Relaxed crystal structures

LuYMnAl3 (P63mc), relaxed in r2SCAN:
{"group": "P6_3mc", "cell": {"a": 5.554, "c": 8.771}, "sites": [["Y", "2b", "1/3", "2/3", 0.056], ["Lu", "2b", "1/3", "2/3", 0.4361], ["Mn", "2a", 0, 0, -0.0043], ["Al", "6c", 0.8321, 0.1679, 0.2455]]}
